Relaxed structures from a DFT study of interstitial Al at the Frank partial of vacancy type in Si (Fd-3m)

They can include metastable forms and reference structures, such as a clean host or a free molecule. Learned potentials proposed many of the starting structures, and made any amorphous part.

The host alone in the dipole's cell (Si616), relaxed in r2SCAN:
616
Lattice="21.269 -20.057 -2.2998 19.0102 20.057 1.6686 0 0 15.3992" pbc="T T T"
Si 31.863 -7.045 -0.557
Si 34.041 -6.044 -0.59
Si 34.052 -3.648 -0.615
Si 29.591 -3.133 -0.613
Si 36.286 -2.787 -0.624
Si 23.001 -13.381 -0.362
Si 23.031 -11.029 -0.366
Si 29.717 -10.59 -0.447
Si 25.259 -10.154 -0.395
Si 25.291 -7.794 -0.394
Si 20.736 -7.297 -0.356
Si 27.481 -6.787 -0.433
Si 20.727 -4.991 -0.35
Si 27.51 -4.409 -0.419
Si 22.927 -4.214 -0.359
Si 18.59 -1.136 -0.363
Si 18.444 -17.277 -0.341
Si 20.717 -16.522 -0.348
Si 20.745 -14.172 -0.342
Si 16.187 -13.324 -0.304
Si 16.2 -10.962 -0.295
Si 18.482 -10.342 -0.33
Si 18.497 -8.023 -0.336
Si 14.018 -6.884 -0.294
Si 14.034 -4.55 -0.329
Si 16.339 -4.171 -0.343
Si 22.749 -1.935 -0.286
Si 11.761 -9.72 -0.197
Si 11.729 -7.332 -0.165
Si 24.856 -1.113 -0.21
Si 7.361 -6.057 -0.086
Si 24.83 1.153 -0.114
Si 7.394 -3.638 -0.044
Si 9.663 -2.888 -0.048
Si 2.824 -0.381 0.041
Si 27.108 1.384 0.043
Si 7.314 0.44 0.129
Si 9.549 -0.348 0.241
Si 30.735 0.363 1.079
Si 32.97 -0.425 1.19
Si 30.735 -3.88 1.319
Si 32.916 -2.862 1.306
Si 13.176 -1.369 1.278
Si 39.708 -0.379 1.301
Si 37.461 0.396 1.277
Si 30.723 -6.312 1.369
Si 15.453 -1.138 1.437
Si 30.621 2.903 1.368
Si 32.89 3.652 1.363
Si 32.923 6.071 1.405
Si 26.373 -13.251 1.536
Si 26.4 -10.874 1.525
Si 28.58 -9.872 1.484
Si 28.617 -7.482 1.479
Si 24.124 -7.133 1.539
Si 26.311 -3.855 1.531
Si 15.427 1.128 1.532
Si 28.555 7.346 1.484
Si 28.523 9.735 1.516
Si 21.866 -17.286 1.574
Si 24.124 -16.486 1.567
Si 17.322 -14.125 1.612
Si 24.146 -14.123 1.56
Si 19.599 -13.422 1.588
Si 19.626 -11.083 1.59
Si 21.879 -10.313 1.564
Si 15.11 -10.098 1.638
Si 21.898 -7.981 1.564
Si 15.106 -7.754 1.625
Si 17.396 -7.244 1.592
Si 17.416 -4.946 1.583
Si 24.122 -4.806 1.555
Si 19.633 -4.227 1.578
Si 12.965 -3.657 1.595
Si 19.602 -1.921 1.571
Si 21.744 -1.149 1.634
Si 17.535 1.949 1.609
Si 26.249 4.565 1.649
Si 26.266 6.899 1.614
Si 21.802 10.356 1.649
Si 24.084 10.976 1.615
Si 24.097 13.339 1.623
Si 12.837 -10.651 1.71
Si 26.064 -1.569 1.719
Si 21.693 1.151 1.685
Si 17.356 4.228 1.681
Si 23.944 4.186 1.664
Si 12.774 4.425 1.74
Si 19.557 5.006 1.672
Si 19.548 7.312 1.677
Si 14.993 7.81 1.714
Si 21.787 8.038 1.656
Si 15.025 10.169 1.714
Si 17.253 11.044 1.685
Si 17.284 13.396 1.681
Si 19.539 14.187 1.661
Si 19.568 16.537 1.666
Si 21.841 17.292 1.659
Si 8.415 -7.002 1.822
Si 10.659 -6.373 1.785
Si 10.662 -3.954 1.835
Si 23.835 1.916 1.79
Si 12.802 6.803 1.753
Si 10.567 10.606 1.767
Si 3.981 -3.553 1.908
Si 6.251 -2.803 1.898
Si 3.998 2.802 1.942
Si 10.693 3.149 1.932
Si 6.233 3.664 1.934
Si 6.244 6.059 1.909
Si 8.421 7.062 1.877
Si 6.199 -0.389 2.028
Si 27.68 0.134 2.026
Si 3.962 0.408 1.978
Si 10.566 0.682 2.222
Si 29.718 -0.666 2.947
Si 12.603 -0.119 3.145
Si 34.086 0.404 3.14
Si 34.052 -3.648 3.235
Si 29.591 -3.133 3.237
Si 36.286 -2.787 3.226
Si 36.323 -0.393 3.19
Si 31.863 -7.046 3.292
Si 34.041 -6.044 3.26
Si 34.034 2.818 3.271
Si 36.304 3.568 3.259
Si 29.622 3.968 3.335
Si 31.869 7.017 3.347
Si 29.717 -10.59 3.403
Si 27.481 -6.787 3.416
Si 27.51 -4.409 3.431
Si 16.449 -1.902 3.382
Si 29.625 6.388 3.384
Si 18.444 -17.277 3.509
Si 20.717 -16.522 3.501
Si 20.745 -14.172 3.508
Si 23.001 -13.381 3.488
Si 16.187 -13.324 3.546
Si 23.031 -11.029 3.484
Si 18.482 -10.342 3.52
Si 25.259 -10.154 3.455
Si 18.497 -8.023 3.514
Si 25.291 -7.794 3.456
Si 20.736 -7.297 3.493
Si 20.727 -4.991 3.499
Si 14.034 -4.55 3.521
Si 16.339 -4.171 3.507
Si 22.927 -4.214 3.491
Si 18.59 -1.137 3.487
Si 18.539 1.164 3.538
Si 14.219 1.584 3.452
Si 25.177 7.768 3.544
Si 25.174 10.113 3.532
Si 27.447 10.666 3.459
Si 16.2 -10.962 3.554
Si 14.018 -6.885 3.556
Si 22.748 -1.935 3.563
Si 24.856 -1.113 3.639
Si 20.681 1.936 3.601
Si 27.318 3.672 3.576
Si 13.973 3.87 3.64
Si 20.65 4.241 3.593
Si 16.162 4.821 3.616
Si 22.867 4.96 3.588
Si 16.159 7.149 3.631
Si 22.888 7.258 3.578
Si 18.386 7.996 3.606
Si 18.405 10.328 3.605
Si 13.884 10.89 3.645
Si 20.659 11.098 3.579
Si 13.911 13.267 3.633
Si 20.685 13.437 3.581
Si 16.139 14.138 3.609
Si 22.962 14.14 3.556
Si 16.161 16.502 3.601
Si 18.419 17.301 3.594
Si 11.761 -9.72 3.653
Si 11.729 -7.332 3.685
Si 24.83 1.153 3.736
Si 11.668 7.498 3.691
Si 11.704 9.888 3.685
Si 7.361 -6.057 3.764
Si 7.394 -3.637 3.805
Si 9.663 -2.888 3.802
Si 9.562 6.328 3.8
Si 2.824 -0.381 3.89
Si 0.577 0.394 3.866
Si 27.108 1.384 3.893
Si 7.368 2.877 3.862
Si 9.549 3.896 3.851
Si 7.314 0.44 3.979
Si 9.549 -0.348 4.09
Si 30.735 0.363 4.929
Si 32.97 -0.425 5.04
Si 13.175 -1.369 5.128
Si 37.461 0.396 5.127
Si 30.723 -6.312 5.219
Si 30.735 -3.88 5.168
Si 32.916 -2.862 5.156
Si 39.708 -0.379 5.151
Si 30.621 2.903 5.218
Si 32.89 3.652 5.213
Si 28.58 -9.872 5.334
Si 28.617 -7.482 5.329
Si 15.453 -1.138 5.286
Si 32.923 6.072 5.255
Si 28.555 7.346 5.334
Si 21.866 -17.286 5.424
Si 24.124 -16.486 5.417
Si 24.146 -14.123 5.409
Si 19.599 -13.422 5.437
Si 26.373 -13.251 5.386
Si 19.625 -11.083 5.44
Si 26.4 -10.874 5.374
Si 21.879 -10.313 5.414
Si 21.898 -7.981 5.414
Si 17.396 -7.244 5.442
Si 24.124 -7.133 5.389
Si 17.416 -4.946 5.432
Si 24.122 -4.806 5.405
Si 19.634 -4.227 5.428
Si 26.311 -3.855 5.381
Si 12.965 -3.657 5.444
Si 19.603 -1.921 5.421
Si 15.427 1.127 5.382
Si 28.523 9.735 5.366
Si 17.322 -14.125 5.462
Si 15.11 -10.098 5.487
Si 15.106 -7.754 5.475
Si 21.744 -1.149 5.484
Si 21.693 1.151 5.535
Si 17.535 1.949 5.458
Si 17.356 4.228 5.531
Si 23.944 4.186 5.514
Si 26.249 4.565 5.499
Si 19.556 5.006 5.522
Si 26.266 6.899 5.463
Si 19.548 7.312 5.527
Si 21.787 8.038 5.506
Si 21.802 10.356 5.499
Si 17.253 11.044 5.535
Si 24.084 10.976 5.465
Si 24.097 13.339 5.473
Si 17.284 13.396 5.531
Si 19.539 14.187 5.51
Si 19.568 16.537 5.516
Si 21.841 17.292 5.509
Si 12.837 -10.651 5.56
Si 10.658 -6.373 5.635
Si 26.064 -1.569 5.569
Si 23.835 1.916 5.64
Si 12.774 4.425 5.59
Si 12.802 6.803 5.603
Si 14.993 7.81 5.564
Si 15.025 10.169 5.564
Si 10.567 10.606 5.617
Si 8.415 -7.002 5.672
Si 10.662 -3.954 5.684
Si 6.251 -2.803 5.748
Si 8.421 7.062 5.727
Si 3.98 -3.553 5.758
Si 3.962 0.408 5.827
Si 3.999 2.802 5.792
Si 10.693 3.149 5.782
Si 6.233 3.664 5.784
Si 6.244 6.059 5.758
Si 6.199 -0.389 5.878
Si 27.68 0.134 5.875
Si 10.566 0.682 6.072
Si 29.718 -0.666 6.797
Si 36.323 -0.393 7.04
Si 12.603 -0.119 6.995
Si 34.086 0.404 6.99
Si 31.863 -7.045 7.142
Si 34.041 -6.044 7.11
Si 34.052 -3.648 7.084
Si 29.591 -3.133 7.087
Si 36.286 -2.787 7.075
Si 34.034 2.818 7.12
Si 36.304 3.568 7.109
Si 16.448 -1.902 7.232
Si 29.622 3.968 7.184
Si 29.625 6.388 7.234
Si 31.869 7.017 7.196
Si 23.001 -13.381 7.337
Si 23.031 -11.029 7.334
Si 29.717 -10.59 7.252
Si 25.259 -10.154 7.305
Si 25.291 -7.794 7.306
Si 20.736 -7.297 7.343
Si 27.481 -6.787 7.266
Si 20.727 -4.991 7.349
Si 27.51 -4.409 7.281
Si 22.927 -4.214 7.34
Si 18.59 -1.136 7.337
Si 14.219 1.584 7.302
Si 27.447 10.666 7.309
Si 18.444 -17.277 7.359
Si 20.717 -16.522 7.351
Si 20.745 -14.172 7.357
Si 16.187 -13.324 7.395
Si 16.2 -10.962 7.404
Si 18.482 -10.342 7.37
Si 18.497 -8.023 7.364
Si 14.018 -6.884 7.406
Si 14.034 -4.55 7.371
Si 16.339 -4.171 7.357
Si 22.749 -1.935 7.413
Si 18.539 1.164 7.388
Si 27.318 3.672 7.426
Si 20.65 4.241 7.443
Si 22.867 4.96 7.438
Si 22.888 7.258 7.428
Si 25.177 7.768 7.394
Si 25.174 10.113 7.381
Si 20.659 11.098 7.429
Si 20.685 13.437 7.431
Si 22.962 14.14 7.406
Si 18.419 17.301 7.444
Si 11.761 -9.72 7.503
Si 11.729 -7.332 7.535
Si 24.856 -1.113 7.489
Si 20.681 1.936 7.451
Si 13.973 3.87 7.49
Si 16.161 4.821 7.466
Si 16.159 7.149 7.481
Si 11.668 7.498 7.541
Si 18.386 7.996 7.456
Si 11.704 9.888 7.535
Si 18.405 10.328 7.455
Si 13.884 10.89 7.494
Si 13.911 13.267 7.482
Si 16.139 14.138 7.458
Si 16.161 16.502 7.45
Si 7.361 -6.057 7.614
Si 24.83 1.153 7.586
Si 7.394 -3.638 7.655
Si 9.663 -2.888 7.651
Si 2.824 -0.381 7.74
Si 0.577 0.394 7.716
Si 27.108 1.384 7.743
Si 7.368 2.877 7.712
Si 9.549 3.896 7.7
Si 9.561 6.328 7.65
Si 7.314 0.44 7.828
Si 9.549 -0.348 7.94
Si 30.735 0.363 8.779
Si 32.97 -0.425 8.889
Si 30.735 -3.88 9.018
Si 32.917 -2.862 9.006
Si 13.176 -1.369 8.977
Si 39.708 -0.379 9.001
Si 37.461 0.396 8.977
Si 30.723 -6.312 9.069
Si 15.453 -1.138 9.136
Si 30.621 2.903 9.067
Si 32.89 3.652 9.063
Si 32.923 6.071 9.105
Si 26.373 -13.251 9.236
Si 26.4 -10.874 9.224
Si 28.58 -9.872 9.184
Si 28.617 -7.482 9.178
Si 24.125 -7.133 9.239
Si 26.311 -3.855 9.231
Si 15.427 1.127 9.232
Si 28.555 7.346 9.184
Si 28.523 9.735 9.216
Si 21.866 -17.286 9.273
Si 24.124 -16.486 9.267
Si 17.322 -14.125 9.312
Si 24.146 -14.123 9.259
Si 19.599 -13.422 9.287
Si 19.626 -11.083 9.29
Si 21.879 -10.313 9.263
Si 15.11 -10.098 9.337
Si 21.898 -7.981 9.263
Si 15.106 -7.754 9.325
Si 17.396 -7.244 9.292
Si 17.416 -4.946 9.282
Si 24.122 -4.806 9.255
Si 19.633 -4.227 9.278
Si 12.965 -3.657 9.294
Si 19.602 -1.921 9.271
Si 21.744 -1.149 9.334
Si 17.535 1.949 9.308
Si 26.249 4.565 9.349
Si 26.266 6.899 9.313
Si 21.802 10.356 9.349
Si 24.084 10.976 9.314
Si 24.097 13.339 9.323
Si 12.836 -10.651 9.41
Si 26.064 -1.569 9.419
Si 21.693 1.151 9.385
Si 17.356 4.228 9.38
Si 23.944 4.186 9.364
Si 12.774 4.425 9.439
Si 19.556 5.006 9.372
Si 19.548 7.312 9.376
Si 14.993 7.81 9.414
Si 21.787 8.038 9.356
Si 15.025 10.169 9.414
Si 17.253 11.044 9.385
Si 17.284 13.396 9.38
Si 19.539 14.187 9.36
Si 19.568 16.537 9.366
Si 21.841 17.292 9.358
Si 8.415 -7.002 9.522
Si 10.659 -6.373 9.485
Si 10.662 -3.954 9.534
Si 23.835 1.916 9.49
Si 12.802 6.803 9.453
Si 10.567 10.606 9.466
Si 3.981 -3.553 9.608
Si 6.251 -2.803 9.597
Si 3.999 2.802 9.642
Si 10.693 3.149 9.632
Si 6.233 3.664 9.634
Si 6.244 6.059 9.608
Si 8.421 7.062 9.576
Si 6.199 -0.389 9.727
Si 27.68 0.134 9.725
Si 3.962 0.408 9.677
Si 10.566 0.682 9.922
Si 29.718 -0.666 10.647
Si 12.603 -0.119 10.845
Si 34.086 0.404 10.84
Si 34.052 -3.648 10.934
Si 29.591 -3.133 10.937
Si 36.286 -2.787 10.925
Si 36.323 -0.393 10.89
Si 31.863 -7.046 10.992
Si 34.041 -6.044 10.96
Si 34.034 2.818 10.97
Si 36.304 3.568 10.959
Si 29.622 3.968 11.034
Si 31.869 7.017 11.046
Si 29.717 -10.59 11.102
Si 27.481 -6.787 11.116
Si 27.51 -4.409 11.131
Si 16.449 -1.902 11.082
Si 29.625 6.388 11.084
Si 18.444 -17.277 11.209
Si 20.717 -16.522 11.201
Si 20.745 -14.172 11.207
Si 23.001 -13.381 11.187
Si 16.187 -13.324 11.245
Si 23.031 -11.029 11.184
Si 18.482 -10.342 11.22
Si 25.259 -10.154 11.155
Si 18.497 -8.023 11.213
Si 25.291 -7.794 11.156
Si 20.736 -7.297 11.193
Si 20.727 -4.991 11.199
Si 14.034 -4.55 11.221
Si 16.339 -4.171 11.207
Si 22.927 -4.214 11.19
Si 18.59 -1.136 11.187
Si 18.539 1.163 11.237
Si 14.219 1.584 11.152
Si 25.177 7.768 11.244
Si 25.174 10.113 11.231
Si 27.447 10.666 11.159
Si 16.2 -10.962 11.254
Si 14.018 -6.885 11.256
Si 22.748 -1.935 11.263
Si 24.856 -1.113 11.339
Si 20.68 1.936 11.3
Si 27.318 3.672 11.275
Si 13.973 3.87 11.34
Si 20.65 4.241 11.293
Si 16.162 4.821 11.315
Si 22.867 4.96 11.288
Si 16.159 7.149 11.331
Si 22.888 7.258 11.278
Si 18.386 7.996 11.306
Si 18.405 10.328 11.305
Si 13.884 10.89 11.344
Si 20.659 11.098 11.279
Si 13.911 13.267 11.332
Si 20.685 13.437 11.28
Si 16.139 14.138 11.308
Si 22.962 14.14 11.256
Si 16.161 16.502 11.3
Si 18.419 17.301 11.293
Si 11.761 -9.72 11.353
Si 11.729 -7.332 11.385
Si 24.83 1.153 11.435
Si 11.668 7.498 11.39
Si 11.704 9.888 11.385
Si 7.361 -6.057 11.464
Si 7.394 -3.638 11.505
Si 9.663 -2.888 11.501
Si 9.562 6.328 11.5
Si 2.824 -0.381 11.59
Si 0.577 0.394 11.566
Si 27.108 1.383 11.593
Si 7.368 2.877 11.562
Si 9.549 3.896 11.55
Si 7.314 0.44 11.678
Si 9.549 -0.348 11.79
Si 30.735 0.363 12.629
Si 32.97 -0.425 12.739
Si 13.175 -1.369 12.827
Si 37.461 0.396 12.827
Si 30.723 -6.312 12.918
Si 30.735 -3.88 12.868
Si 32.916 -2.862 12.856
Si 39.708 -0.379 12.851
Si 30.621 2.903 12.917
Si 32.89 3.652 12.913
Si 28.58 -9.872 13.033
Si 28.617 -7.482 13.028
Si 15.453 -1.138 12.986
Si 32.923 6.072 12.954
Si 28.555 7.346 13.034
Si 21.866 -17.286 13.123
Si 24.124 -16.486 13.117
Si 24.146 -14.123 13.109
Si 19.599 -13.422 13.137
Si 26.373 -13.251 13.086
Si 19.626 -11.083 13.139
Si 26.4 -10.874 13.074
Si 21.879 -10.313 13.113
Si 21.898 -7.981 13.113
Si 17.396 -7.244 13.142
Si 24.124 -7.133 13.088
Si 17.416 -4.946 13.132
Si 24.122 -4.806 13.105
Si 19.633 -4.227 13.127
Si 26.311 -3.855 13.08
Si 12.965 -3.657 13.144
Si 19.603 -1.921 13.121
Si 15.427 1.127 13.081
Si 28.523 9.735 13.066
Si 17.322 -14.125 13.162
Si 15.11 -10.098 13.187
Si 15.106 -7.754 13.175
Si 21.744 -1.149 13.184
Si 21.693 1.151 13.235
Si 17.535 1.949 13.158
Si 17.356 4.228 13.23
Si 23.944 4.186 13.214
Si 26.249 4.565 13.199
Si 19.556 5.006 13.221
Si 26.266 6.899 13.163
Si 19.548 7.312 13.226
Si 21.787 8.038 13.206
Si 21.802 10.356 13.199
Si 17.253 11.044 13.235
Si 24.084 10.976 13.164
Si 24.097 13.339 13.172
Si 17.284 13.396 13.23
Si 19.539 14.187 13.21
Si 19.568 16.537 13.216
Si 21.841 17.292 13.208
Si 12.836 -10.651 13.26
Si 10.659 -6.373 13.335
Si 26.064 -1.569 13.269
Si 23.834 1.916 13.34
Si 12.774 4.425 13.289
Si 12.802 6.803 13.303
Si 14.993 7.81 13.264
Si 15.025 10.169 13.264
Si 10.567 10.606 13.316
Si 8.415 -7.002 13.372
Si 10.662 -3.954 13.384
Si 6.251 -2.803 13.447
Si 8.421 7.062 13.426
Si 3.98 -3.553 13.458
Si 3.962 0.408 13.527
Si 3.999 2.802 13.492
Si 10.693 3.149 13.482
Si 6.233 3.664 13.483
Si 6.244 6.059 13.458
Si 6.198 -0.389 13.577
Si 27.68 0.134 13.575
Si 10.566 0.682 13.772
Si 29.718 -0.666 14.497
Si 36.323 -0.393 14.74
Si 12.603 -0.12 14.695
Si 34.086 0.404 14.69
Si 34.034 2.818 14.82
Si 36.304 3.568 14.809
Si 16.449 -1.902 14.932
Si 29.622 3.968 14.884
Si 29.625 6.388 14.933
Si 31.869 7.017 14.896
Si 14.219 1.584 15.001
Si 27.447 10.666 15.009
Si 18.539 1.163 15.087
Si 27.318 3.672 15.125
Si 20.65 4.241 15.143
Si 22.867 4.96 15.138
Si 22.888 7.258 15.127
Si 25.177 7.768 15.094
Si 25.174 10.113 15.081
Si 20.659 11.098 15.129
Si 20.685 13.437 15.13
Si 22.962 14.14 15.106
Si 18.419 17.301 15.143
Si 20.681 1.936 15.15
Si 13.973 3.87 15.19
Si 16.161 4.821 15.165
Si 16.159 7.149 15.181
Si 11.668 7.498 15.24
Si 18.386 7.996 15.156
Si 11.704 9.888 15.235
Si 18.405 10.328 15.155
Si 13.884 10.89 15.194
Si 13.911 13.267 15.182
Si 16.139 14.138 15.158
Si 16.161 16.502 15.15
Si 9.562 6.328 15.35
Si 0.577 0.394 15.415
Si 7.368 2.877 15.412
Si 9.549 3.896 15.4
